Relaxed structures from a DFT study of interstitial H near the interface of SiO2 on Si(001) (model 2)

They can include metastable forms and reference structures, such as a clean host or a free molecule. Learned potentials proposed many of the starting structures, and made any amorphous part.

A periodic cell (H7O84Si167, net moment 1 μB), relaxed in r2SCAN:
258
Lattice="12.1738 0 0 0 12.1738 0 0.0833 -0.0539 29.9199" pbc="T T T"
H 12.054 8.144 0.023
Si 8.999 6.932 0.223
Si 7.095 10.758 0.447
Si 4.088 5.241 0.671
O 7.797 7.948 0.658
Si 0.925 0.414 0.81
O 8.531 5.585 0.987
Si 10.018 2.981 1.145
O 3.857 6.788 1.084
Si 11.113 7.742 1.082
O 2.019 11.416 1.147
H 3.624 1.017 1.182
H 7.687 1.497 1.191
Si 4.93 1.714 1.173
Si 12.163 4.086 1.205
Si 10.889 11.663 1.244
Si 6.769 0.476 1.806
Si 7.283 8.879 1.933
O 2.974 9.101 1.894
Si 1.146 2.344 2.285
Si 4.741 3.717 2.342
Si 8.712 4.582 2.269
Si 3.524 7.651 2.429
Si 10.971 9.661 2.442
Si 12.032 6.061 2.451
Si 2.478 10.557 2.46
Si 9.986 1.142 2.578
Si 6.721 4.247 3.546
Si 5.571 8.014 3.512
Si 9.019 9.182 3.613
Si 2.96 3.009 3.67
Si 1.773 6.674 3.703
Si 4.225 11.512 3.708
Si 8.021 0.625 3.762
Si 10.273 5.445 3.834
Si 0.604 10.211 3.832
Si 11.721 1.815 3.912
Si 6.118 6.122 4.896
Si 3.645 1.193 5.02
Si 7.305 2.47 5.022
Si 2.386 4.839 5.046
Si 9.633 7.343 5.044
Si 4.93 9.725 5.028
Si 8.498 10.934 5.083
Si 10.98 3.647 5.175
Si 1.211 8.426 5.171
Si 0.061 12.093 5.156
Si 4.282 5.478 6.314
Si 5.48 1.825 6.376
Si 9.114 3.031 6.446
Si 7.849 6.695 6.406
Si 11.492 7.885 6.442
Si 3.091 9.088 6.417
Si 6.687 10.341 6.442
Si 10.345 11.528 6.436
Si 1.88 0.56 6.467
Si 0.62 4.27 6.5
Si 4.875 3.66 7.731
Si 6.089 0.006 7.763
Si 9.735 1.188 7.782
Si 1.236 2.402 7.801
Si 8.5 4.873 7.778
Si 12.141 6.089 7.829
Si 3.672 7.264 7.759
Si 7.268 8.51 7.789
Si 10.944 9.719 7.807
Si 2.487 10.911 7.801
Si 7.917 0.58 9.13
Si 11.574 1.777 9.145
Si 3.063 3.035 9.134
Si 6.684 4.248 9.138
Si 1.827 6.712 9.139
Si 9.103 9.113 9.139
Si 0.624 10.325 9.14
Si 4.292 11.563 9.149
Si 10.317 5.46 9.168
Si 5.455 7.904 9.153
Si 3.663 1.2 10.511
Si 7.283 2.388 10.481
Si 10.935 3.6 10.485
Si 2.436 4.87 10.475
Si 6.093 6.091 10.496
Si 9.725 7.314 10.506
Si 1.227 8.529 10.53
Si 4.87 9.747 10.514
Si 8.523 10.939 10.507
Si 12.192 12.13 10.53
Si 9.109 2.959 11.832
Si 0.596 4.246 11.807
Si 4.267 5.477 11.835
Si 1.855 0.562 11.894
Si 5.48 1.789 11.884
Si 7.909 6.727 11.866
Si 11.542 7.935 11.872
Si 3.043 9.181 11.89
Si 6.695 10.361 11.862
Si 10.359 11.498 11.888
Si 8.496 4.824 13.109
Si 12.119 6.067 13.148
Si 9.706 1.132 13.225
Si 1.243 2.437 13.158
Si 4.896 3.653 13.193
Si 3.686 7.329 13.161
Si 7.352 8.595 13.237
Si 10.977 9.717 13.341
Si 6.029 12.123 13.278
Si 2.427 10.941 13.369
Si 1.797 6.734 14.398
Si 11.591 1.791 14.466
Si 3.076 3.033 14.519
Si 6.734 4.268 14.541
Si 10.267 5.425 14.482
Si 5.518 7.953 14.526
Si 7.864 0.513 14.612
Si 9.134 9.161 14.723
Si 0.594 10.343 14.785
Si 4.265 11.499 14.768
Si 2.535 4.976 15.709
Si 10.964 3.597 15.793
Si 6.349 6.198 15.834
Si 7.391 2.443 15.859
Si 9.399 7.108 15.891
Si 12.139 0.141 16.035
Si 3.66 1.279 15.983
Si 1.155 8.345 15.991
Si 4.861 9.565 16.126
Si 8.483 10.981 16.173
O 7.865 6.647 16.455
Si 0.602 4.477 16.969
Si 4.217 6.026 17.045
Si 11.483 7.284 17.148
Si 5.564 1.986 17.211
Si 9.339 2.603 17.195
Si 10.089 0.277 17.266
Si 3.213 8.223 17.299
Si 1.784 0.901 17.36
O 12.118 5.848 17.621
Si 6.748 9.947 17.557
O 5.31 3.323 18.105
O 6.048 0.841 18.25
H 2.148 11.936 18.239
Si 1.448 2.989 18.529
O 11.333 8.087 18.546
O 9.115 3.378 18.651
Si 4.257 4.393 18.714
O 3.021 8.548 18.903
O 2.881 3.594 19.047
Si 6.02 11.603 19.023
O 9.886 10.164 19.192
O 8.836 7.84 19.45
Si 7.28 8.379 19.364
Si 10.466 11.658 19.425
O 6.26 7.103 19.5
Si 10.24 8.647 19.572
O 4.516 11.386 19.601
O 0.468 2.919 19.82
O 12.038 11.683 19.874
O 4.854 4.935 20.116
Si 8.885 3.208 20.25
O 7.043 11.692 20.282
O 7.866 1.983 20.504
Si 2.953 8.349 20.51
H 7.046 9.191 20.581
O 9.623 0.07 20.682
Si 5.376 6.361 20.662
O 2.316 0.049 20.779
O 1.454 7.92 20.934
Si 8.093 0.476 21.043
O 10.293 2.864 20.957
O 8.243 4.506 20.983
O 4.083 7.286 21.006
O 10.983 8.677 20.998
Si 3.647 11.3 20.958
Si 11.874 2.738 21.221
O 3.253 9.761 21.224
Si 0.747 12.102 21.18
Si 12.212 7.906 21.72
O 0.151 1.297 21.798
O 11.722 6.369 21.777
O 6.304 5.993 21.945
O 4.548 11.791 22.197
O 0.082 3.842 22.319
Si 7.352 4.804 22.32
O 0.694 10.957 22.291
H 7.903 0.371 22.492
O 6.639 3.42 22.797
Si 12.001 5.298 22.943
O 0.155 8.607 23.186
O 8.262 5.285 23.577
Si 0.081 10.187 23.555
O 1.158 5.793 23.689
O 10.734 10.713 23.746
Si 4.618 0.028 23.753
O 5.014 1.585 23.79
O 10.823 5.367 24.033
Si 6.16 2.65 24.143
O 3.167 11.921 24.414
O 9.575 3.186 24.591
Si 9.436 4.805 24.593
O 5.737 11.376 24.556
O 8.234 10.643 24.754
O 7.373 1.876 24.911
O 3.239 5.172 24.938
O 5.591 6.363 24.909
O 6.364 8.871 24.924
O 0.984 10.496 24.871
Si 9.759 11.094 24.979
O 9.717 0.541 25.13
O 5.52 3.756 25.122
Si 1.663 5.39 25.154
Si 6.748 10.39 25.311
Si 8.931 1.935 25.387
Si 4.734 5.109 25.467
Si 2.408 10.987 25.486
O 0.957 3.981 25.583
Si 6.063 7.594 25.845
O 3.33 9.716 25.878
O 9.188 5.383 26.09
O 1.329 6.607 26.174
O 10.349 10.2 26.189
O 2.901 2.459 26.506
Si 1.373 2.913 26.739
O 7.385 7.203 26.686
O 0.451 1.556 26.807
O 4.883 7.917 26.898
O 6.66 10.564 26.938
O 2.176 11.771 26.877
O 9.069 2.28 26.955
H 3.622 2.666 27.116
O 4.67 5.226 27.082
Si 8.236 5.961 27.268
Si 3.749 8.987 27.272
O 12.055 8.5 27.447
Si 11.171 9.874 27.53
Si 1.118 7.418 27.561
Si 0.923 0.24 27.661
O 7.222 4.762 27.712
O 12.038 11.21 27.838
O 2.452 8.275 27.918
O 5.202 2.958 28.049
O 1.153 3.693 28.123
Si 5.675 4.523 28.117
O 5.372 0.288 28.187
O 4.436 10.023 28.323
Si 5.816 10.89 28.31
Si 8.882 1.729 28.448
O 9.248 0.147 28.453
O 9.075 6.52 28.544
O 0.913 6.275 28.709
O 10.053 9.778 28.719
Si 5.759 1.688 28.91
O 7.349 1.906 28.874
O 1.285 0.749 29.162
Si 1.289 4.782 29.286
O 9.775 2.592 29.477
Si 9.409 11.077 29.524
O 5.451 5.142 29.584
O 2.849 4.722 29.777

A periodic cell (H7O84Si167, net moment 1 μB), relaxed in r2SCAN:
258
Lattice="12.1738 0 0 0 12.1738 0 0.0833 -0.0539 29.9199" pbc="T T T"
H 12.013 8.111 0.024
H 11.594 1.745 0.078
Si 9.046 6.737 0.321
Si 7.061 10.656 0.535
Si 10.583 2.738 0.574
Si 4.168 5.262 0.667
Si 0.945 0.402 0.812
O 7.775 7.572 0.917
O 8.827 5.241 0.966
O 3.917 6.798 1.104
Si 11.09 7.752 1.113
H 3.512 1.211 1.177
Si 0.112 4.216 1.222
O 2.056 11.426 1.185
Si 4.906 1.712 1.258
Si 10.902 11.683 1.31
O 2.979 9.093 1.906
Si 7.305 8.74 1.992
Si 6.149 12.159 2.216
Si 1.14 2.367 2.278
Si 9.857 1.337 2.372
Si 4.729 3.742 2.371
Si 3.54 7.652 2.447
Si 8.703 4.561 2.464
Si 12.028 6.124 2.502
Si 10.954 9.67 2.473
Si 2.504 10.556 2.484
Si 7.918 0.716 3.593
Si 6.657 4.315 3.607
Si 5.558 8.025 3.569
Si 9.012 9.195 3.648
Si 4.342 11.495 3.641
Si 2.939 3.027 3.691
Si 1.784 6.694 3.732
Si 11.601 1.866 3.815
Si 0.608 10.223 3.832
Si 10.295 5.489 3.9
Si 3.663 1.18 4.98
Si 7.277 2.494 5.003
Si 6.077 6.16 4.963
Si 8.487 11.041 4.997
Si 2.374 4.853 5.074
Si 9.624 7.383 5.093
Si 4.917 9.737 5.064
Si 12.182 12.143 5.082
Si 10.974 3.664 5.191
Si 1.204 8.45 5.192
Si 1.855 0.584 6.398
Si 5.465 1.844 6.368
Si 9.093 3.047 6.433
Si 4.251 5.503 6.359
Si 7.837 6.72 6.437
Si 3.078 9.113 6.436
Si 6.704 10.398 6.41
Si 10.323 11.566 6.397
Si 0.61 4.281 6.517
Si 11.491 7.91 6.469
Si 4.862 3.672 7.739
Si 6.077 0.031 7.758
Si 9.721 1.208 7.77
Si 1.239 2.405 7.787
Si 8.485 4.883 7.783
Si 12.128 6.103 7.842
Si 3.649 7.295 7.785
Si 7.268 8.562 7.781
Si 10.924 9.761 7.795
Si 2.449 10.95 7.779
Si 7.906 0.601 9.126
Si 11.567 1.791 9.129
Si 3.051 3.045 9.136
Si 6.672 4.262 9.142
Si 5.452 7.941 9.147
Si 9.097 9.142 9.139
Si 0.602 10.357 9.133
Si 4.266 11.591 9.129
Si 10.302 5.473 9.172
Si 1.809 6.731 9.155
Si 3.653 1.216 10.513
Si 7.275 2.404 10.484
Si 10.93 3.61 10.479
Si 2.425 4.883 10.476
Si 6.087 6.117 10.487
Si 9.712 7.334 10.502
Si 1.203 8.556 10.527
Si 4.848 9.777 10.503
Si 8.51 10.964 10.507
Si 12.177 12.153 10.529
Si 9.105 2.973 11.83
Si 0.585 4.259 11.805
Si 4.262 5.494 11.826
Si 1.843 0.58 11.892
Si 5.472 1.804 11.884
Si 7.898 6.743 11.864
Si 11.527 7.952 11.871
Si 3.027 9.2 11.882
Si 6.678 10.384 11.854
Si 10.347 11.519 11.887
Si 8.489 4.837 13.106
Si 12.107 6.08 13.144
Si 3.674 7.344 13.149
Si 9.698 1.149 13.228
Si 1.233 2.453 13.158
Si 4.891 3.671 13.19
Si 7.335 8.613 13.228
Si 10.964 9.735 13.337
Si 6.021 12.139 13.279
Si 2.415 10.958 13.363
Si 1.789 6.742 14.387
Si 11.585 1.806 14.471
Si 3.068 3.05 14.513
Si 6.73 4.276 14.542
Si 10.258 5.433 14.482
Si 5.503 7.966 14.518
Si 7.858 0.527 14.612
Si 9.121 9.174 14.713
Si 0.585 10.358 14.778
Si 4.253 11.512 14.762
Si 2.526 4.989 15.708
Si 10.956 3.608 15.802
Si 6.34 6.211 15.827
Si 7.387 2.451 15.867
Si 9.389 7.122 15.882
Si 12.138 0.152 16.034
Si 3.651 1.294 15.972
Si 1.149 8.356 15.973
Si 4.846 9.576 16.12
Si 8.478 10.991 16.164
O 7.854 6.664 16.447
Si 0.595 4.494 16.974
Si 4.21 6.038 17.041
Si 11.479 7.302 17.131
Si 5.549 1.994 17.207
Si 9.335 2.602 17.207
Si 10.09 0.273 17.265
Si 3.198 8.228 17.291
Si 1.782 0.922 17.359
Si 6.74 9.96 17.538
O 12.109 5.869 17.617
O 5.298 3.337 18.092
H 2.153 11.964 18.246
O 6.003 0.852 18.262
Si 1.446 3.008 18.534
O 11.335 8.123 18.518
O 9.112 3.361 18.669
Si 4.257 4.408 18.715
O 2.982 8.533 18.894
Si 6.009 11.602 19.014
O 2.877 3.617 19.058
O 9.868 10.161 19.218
Si 7.279 8.389 19.334
O 8.829 7.827 19.394
Si 10.472 11.65 19.421
O 6.238 7.131 19.474
Si 10.228 8.636 19.554
O 4.514 11.346 19.602
O 0.466 2.915 19.822
O 12.046 11.659 19.865
O 4.881 4.941 20.11
Si 8.886 3.204 20.271
O 7.053 11.694 20.255
O 7.868 1.982 20.544
Si 2.921 8.322 20.5
Si 5.379 6.38 20.647
H 7.077 9.197 20.559
O 9.636 0.084 20.671
O 2.321 0.022 20.807
O 1.427 7.88 20.932
Si 8.099 0.46 21.04
O 10.299 2.876 20.981
O 8.239 4.507 20.992
O 4.064 7.271 20.99
O 10.951 8.613 20.988
Si 3.646 11.258 20.959
Si 11.88 2.722 21.227
O 3.212 9.73 21.218
Si 0.744 12.075 21.181
Si 12.185 7.861 21.719
O 0.145 1.272 21.787
O 11.716 6.319 21.8
O 6.33 6.051 21.926
O 4.58 11.699 22.193
O 0.114 3.802 22.339
Si 7.316 4.809 22.305
O 0.655 10.928 22.29
H 7.908 0.31 22.483
O 6.479 3.471 22.696
Si 12 5.251 22.966
O 0.113 8.577 23.179
O 8.219 5.182 23.607
Si 12.224 10.155 23.555
Si 4.598 -0.014 23.736
O 4.921 1.562 23.716
O 1.146 5.757 23.725
O 10.713 10.698 23.777
Si 6.069 2.64 24.026
O 10.795 5.287 24.025
O 3.135 11.871 24.363
O 7.334 1.821 24.631
Si 9.41 4.776 24.638
O 5.709 11.377 24.602
O 8.205 10.615 24.749
O 9.546 3.166 24.78
O 0.971 10.437 24.864
O 3.257 5.22 25.002
O 5.652 6.308 24.989
O 6.335 8.847 24.976
Si 9.725 11.077 25
O 5.489 3.697 25.095
O 9.66 0.524 25.166
Si 1.672 5.402 25.195
Si 6.727 10.373 25.336
Si 8.778 1.872 25.361
Si 4.756 5.062 25.512
Si 2.399 10.942 25.453
O 0.996 3.989 25.656
O 3.347 9.69 25.85
Si 6.063 7.57 25.912
O 9.204 5.464 26.096
O 1.307 6.645 26.174
O 10.302 10.199 26.227
O 2.948 2.486 26.574
Si 1.41 2.918 26.809
O 7.377 7.225 26.791
O 2.178 11.742 26.834
O 0.492 1.56 26.864
O 8.513 2.093 26.932
O 4.848 7.874 26.934
O 6.684 10.544 26.966
O 4.718 5.121 27.129
H 3.654 2.621 27.216
Si 8.263 5.975 27.311
Si 3.744 8.993 27.267
O 12.015 8.508 27.478
Si 1.103 7.456 27.563
Si 11.139 9.891 27.564
Si 0.961 0.211 27.67
O 7.29 4.737 27.715
O 12.035 11.214 27.837
O 2.421 8.336 27.915
O 5.391 2.89 28.132
O 1.171 3.688 28.198
Si 5.764 4.475 28.163
O 5.506 0.267 28.289
O 4.436 10.038 28.303
Si 5.852 10.844 28.354
O 9.314 0.197 28.535
Si 8.789 1.73 28.462
O 9.085 6.478 28.62
O 0.959 6.303 28.707
O 10.027 9.814 28.764
Si 5.841 1.643 29.08
O 9.768 2.835 29.125
O 1.413 0.646 29.161
O 7.434 1.795 29.334
Si 1.394 4.837 29.295
O 5.561 5.138 29.619
Si 9.424 11.115 29.601
O 2.977 4.774 29.683

A periodic cell (H7O84Si167, charge -1), relaxed in r2SCAN:
258
Lattice="12.1738 0 0 0 12.1738 0 0.0833 -0.0539 29.9199" pbc="T T T"
H 12.123 8.187 0.068
Si 9.078 6.966 0.227
Si 7.004 10.767 0.532
Si 4.125 5.264 0.68
O 7.873 7.966 0.667
Si 0.941 0.4 0.814
O 8.596 5.598 0.947
H 3.414 1.378 0.981
Si 10.087 3.035 1.09
O 3.879 6.816 1.064
Si 11.17 7.768 1.113
Si 4.83 1.792 1.172
Si 0.049 4.112 1.221
O 2.061 11.425 1.15
Si 10.922 11.655 1.251
Si 7.33 8.876 1.947
O 2.981 9.099 1.897
Si 6.048 0.081 2.152
Si 8.741 4.592 2.237
Si 1.149 2.335 2.298
Si 4.754 3.766 2.372
Si 3.551 7.656 2.429
Si 9.962 1.179 2.462
Si 12.063 6.072 2.476
Si 10.978 9.675 2.477
Si 2.502 10.561 2.47
H 8.39 11.269 2.515
Si 7.985 0.41 3.447
Si 5.601 7.997 3.513
Si 6.762 4.224 3.551
Si 9.026 9.197 3.638
Si 4.334 11.497 3.619
Si 2.973 3.005 3.678
Si 1.807 6.674 3.714
Si 10.284 5.447 3.833
Si 0.625 10.218 3.835
Si 11.664 1.821 3.878
Si 7.354 2.346 4.905
Si 6.146 6.103 4.885
Si 3.687 1.165 4.985
Si 9.649 7.343 5.045
Si 4.952 9.714 5.019
Si 2.401 4.831 5.056
Si 8.507 10.96 5.089
Si 0.046 12.105 5.136
Si 10.974 3.645 5.171
Si 1.228 8.428 5.176
Si 5.529 1.821 6.323
Si 4.308 5.464 6.307
Si 1.899 0.558 6.42
Si 9.089 3.002 6.398
Si 7.868 6.681 6.403
Si 11.509 7.873 6.441
Si 3.116 9.089 6.405
Si 6.709 10.34 6.438
Si 10.348 11.528 6.438
Si 0.623 4.263 6.492
Si 6.097 0.009 7.742
Si 4.897 3.632 7.705
Si 3.691 7.258 7.744
Si 9.744 1.194 7.767
Si 1.256 2.39 7.778
Si 8.509 4.843 7.753
Si 12.153 6.08 7.827
Si 7.281 8.501 7.777
Si 10.957 9.712 7.796
Si 2.491 10.913 7.778
Si 7.927 0.573 9.113
Si 11.589 1.772 9.123
Si 3.081 3.026 9.114
Si 6.696 4.232 9.121
Si 1.846 6.703 9.126
Si 5.47 7.896 9.142
Si 9.115 9.104 9.126
Si 0.636 10.318 9.126
Si 4.299 11.565 9.126
Si 10.321 5.446 9.151
Si 3.672 1.194 10.498
Si 7.295 2.377 10.469
Si 10.951 3.591 10.469
Si 2.452 4.86 10.459
Si 6.105 6.078 10.48
Si 9.734 7.302 10.492
Si 1.24 8.522 10.516
Si 4.878 9.745 10.493
Si 8.533 10.933 10.491
Si 0.028 12.123 10.514
Si 9.123 2.951 11.817
Si 0.609 4.241 11.792
Si 4.281 5.467 11.823
Si 6.704 10.356 11.846
Si 1.864 0.556 11.88
Si 5.49 1.781 11.872
Si 7.917 6.717 11.854
Si 11.552 7.927 11.856
Si 3.056 9.175 11.875
Si 10.369 11.492 11.873
Si 1.254 2.432 13.144
Si 8.508 4.814 13.098
Si 12.131 6.06 13.135
Si 3.697 7.322 13.148
Si 9.717 1.125 13.213
Si 4.908 3.645 13.183
Si 7.358 8.587 13.223
Si 10.987 9.71 13.326
Si 6.04 12.115 13.267
Si 2.437 10.935 13.355
Si 1.808 6.728 14.384
Si 11.602 1.786 14.455
Si 3.087 3.027 14.506
Si 6.747 4.259 14.532
Si 10.278 5.419 14.47
Si 5.525 7.947 14.518
Si 7.874 0.509 14.601
Si 9.143 9.153 14.709
Si 0.604 10.337 14.771
Si 4.274 11.492 14.756
Si 2.547 4.971 15.697
Si 10.975 3.592 15.783
Si 6.36 6.192 15.822
Si 7.403 2.436 15.856
Si 9.408 7.102 15.879
Si 12.153 0.135 16.022
Si 3.672 1.273 15.969
Si 1.164 8.339 15.978
Si 4.864 9.558 16.122
Si 8.493 10.975 16.158
O 7.874 6.642 16.449
Si 0.614 4.474 16.955
Si 4.226 6.022 17.035
Si 11.493 7.278 17.136
Si 5.57 1.98 17.203
Si 9.353 2.597 17.19
Si 10.102 0.27 17.251
Si 1.798 0.899 17.349
Si 3.213 8.213 17.296
Si 6.754 9.948 17.547
O 12.13 5.844 17.612
O 5.315 3.318 18.097
H 2.162 11.942 18.239
O 6.04 0.84 18.255
Si 1.46 2.987 18.514
O 11.344 8.075 18.54
O 9.137 3.368 18.652
Si 4.266 4.392 18.706
O 2.997 8.52 18.904
O 2.888 3.596 19.048
Si 6.026 11.598 19.02
O 9.9 10.156 19.183
O 8.839 7.834 19.429
Si 7.285 8.383 19.352
Si 10.48 11.651 19.406
O 6.257 7.113 19.496
Si 10.246 8.636 19.558
O 4.527 11.371 19.61
O 0.47 2.907 19.798
O 12.052 11.678 19.859
O 4.873 4.93 20.108
Si 8.901 3.206 20.25
O 7.057 11.692 20.274
O 7.886 1.98 20.509
Si 2.943 8.33 20.512
H 7.066 9.193 20.573
O 9.64 0.066 20.666
Si 5.382 6.36 20.656
O 2.322 0.026 20.794
Si 8.111 0.468 21.037
O 10.309 2.877 20.97
O 8.248 4.503 20.977
O 4.076 7.267 21.003
O 1.446 7.914 20.965
O 10.973 8.658 20.991
Si 3.655 11.278 20.964
Si 11.894 2.738 21.209
O 3.253 9.741 21.22
Si 0.748 12.091 21.175
Si 12.196 7.903 21.738
O 0.161 1.294 21.785
O 11.718 6.363 21.805
O 6.319 6.003 21.937
O 4.556 11.749 22.209
O 0.133 3.84 22.297
Si 7.351 4.797 22.312
O 0.654 10.948 22.286
H 7.927 0.354 22.485
O 6.599 3.425 22.758
Si 12.021 5.278 22.953
O 0.104 8.619 23.2
O 8.264 5.241 23.579
Si 12.216 10.202 23.566
O 4.967 1.59 23.749
O 1.168 5.786 23.709
Si 4.597 0.025 23.756
O 10.711 10.761 23.784
O 10.83 5.294 24.026
Si 6.115 2.654 24.102
O 3.137 11.928 24.4
Si 9.433 4.801 24.623
O 5.708 11.4 24.595
O 9.542 3.186 24.733
O 8.206 10.663 24.747
O 7.33 1.857 24.835
O 6.34 8.886 24.932
O 0.962 10.504 24.868
O 3.251 5.26 25.022
O 5.637 6.361 24.96
Si 9.725 11.108 25.024
O 5.487 3.758 25.086
O 9.669 0.551 25.234
Si 1.663 5.42 25.191
Si 6.729 10.403 25.332
Si 8.832 1.925 25.454
Si 4.756 5.119 25.51
Si 2.389 10.988 25.478
O 0.997 3.988 25.604
O 3.313 9.712 25.845
Si 6.066 7.619 25.88
O 9.211 5.481 26.076
O 1.264 6.638 26.185
O 10.3 10.182 26.215
O 2.944 2.486 26.542
O 7.396 7.274 26.73
O 0.479 1.574 26.815
Si 1.405 2.927 26.77
O 4.863 7.93 26.913
O 2.16 11.763 26.872
O 8.765 2.246 27.03
O 6.668 10.551 26.955
O 4.743 5.188 27.124
H 3.651 2.644 27.178
Si 8.291 6.048 27.287
Si 3.733 9.02 27.261
O 12.016 8.521 27.493
Si 1.091 7.449 27.583
Si 11.121 9.892 27.571
Si 0.915 0.241 27.667
O 7.315 4.835 27.756
O 12.005 11.23 27.821
O 2.429 8.315 27.902
O 5.448 2.937 28.057
O 1.172 3.714 28.144
O 5.522 0.32 28.225
Si 5.783 4.527 28.159
O 4.403 10.093 28.277
Si 5.837 10.885 28.347
O 9.284 0.173 28.5
O 9.165 6.603 28.534
Si 8.875 1.739 28.55
O 0.935 6.295 28.724
O 10 9.809 28.757
Si 5.862 1.69 29.03
O 1.295 0.738 29.161
O 7.453 1.845 29.305
Si 1.334 4.808 29.305
O 9.882 2.675 29.397
O 5.51 5.139 29.618
Si 9.374 11.11 29.595
O 2.908 4.748 29.742
